Relaxed point defects in ScHf6N8 (Fm-3m)

Each is one defect in a periodic cell, named by the atoms that it adds and removes. Nearby atoms may have rearranged, and its site needn't be the most stable one. Unless it was free, the lattice is the bulk crystal's, which may come from another functional.

One N vacancy (Hf36N47Sc6), relaxed in r2SCAN:
89
Lattice="8.9695 -4.4848 4.4848 17.939 0 0 13.4543 -4.4848 17.939" pbc="T T T"
Sc 8.961 -0.001 0.001
N 11.149 0 0
N 15.794 -0.003 0.003
Hf 4.476 -2.238 2.238
N 6.725 -2.242 2.242
Hf 8.975 -2.242 2.242
N 11.213 -2.247 2.247
Hf 13.449 -2.245 2.245
N 15.695 -2.242 2.242
Hf 17.941 -2.243 2.243
N 20.182 -2.238 2.238
Sc 8.974 -4.484 4.484
N 15.758 -4.482 4.482
N 8.981 -2.311 4.484
N 17.939 -2.314 4.486
Hf 20.186 -2.265 4.488
Hf 6.729 -2.243 4.478
N 13.429 -2.174 4.483
Hf 15.698 -2.244 4.489
N 22.426 -2.176 4.487
Hf 11.199 -2.117 4.487
Hf 15.697 -4.491 6.725
N 17.938 -4.484 6.657
Hf 20.186 -4.481 6.704
Hf 24.668 -4.481 6.727
N 26.921 -4.485 6.656
N 15.695 -2.252 6.725
N 6.732 -2.243 6.717
Hf 8.977 -2.242 6.726
N 11.214 -2.244 6.726
Hf 13.447 -2.246 6.722
Hf 17.939 -2.247 6.724
N 20.184 -2.236 6.734
Hf 22.428 -2.244 6.727
N 13.43 -4.485 6.797
N 22.426 -4.483 6.792
Hf 11.199 -4.482 6.853
N 11.272 -4.485 8.973
Sc 13.466 -4.484 8.979
N 15.63 -4.479 8.973
N 20.242 -4.481 8.968
Sc 22.434 -4.477 8.968
N 24.603 -4.503 8.953
N 13.458 -2.308 8.972
N 22.425 -2.315 8.968
Hf 24.679 -2.268 8.967
Hf 15.695 -2.242 8.963
Hf 20.185 -2.244 8.975
N 13.455 -4.485 11.144
N 22.428 -4.484 11.142
Hf 11.21 -4.478 11.211
Hf 15.7 -4.491 11.213
Hf 20.195 -4.482 11.238
Hf 24.673 -4.488 11.185
N 17.94 -4.483 11.284
N 26.912 -4.487 11.277
Sc 17.949 -4.483 13.447
N 29.084 -4.488 13.449
N 17.944 -6.657 13.454
Hf 20.188 -6.7 13.458
N 26.909 -6.659 13.454
N 15.757 -4.484 13.45
N 20.118 -4.468 13.473
N 24.727 -4.489 13.455
Sc 26.92 -4.494 13.454
Hf 15.684 -4.487 15.571
N 17.914 -4.483 15.628
N 26.911 -4.487 15.63
Hf 17.932 -6.722 15.7
N 20.179 -6.725 15.707
Hf 22.424 -6.724 15.701
N 24.669 -6.734 15.69
Hf 26.912 -6.727 15.698
N 29.156 -6.717 15.698
Hf 31.401 -6.726 15.696
N 33.638 -6.726 15.698
Hf 20.183 -4.489 15.698
Hf 24.671 -4.488 15.719
Hf 29.153 -4.478 15.697
N 13.465 -4.484 15.765
N 22.423 -4.486 15.768
Hf 33.622 -6.853 17.936
N 17.915 -6.797 17.939
N 26.911 -6.792 17.937
Hf 20.182 -6.725 17.945
N 22.423 -6.657 17.938
Hf 24.671 -6.704 17.936
Hf 29.153 -6.727 17.935
N 31.405 -6.656 17.94
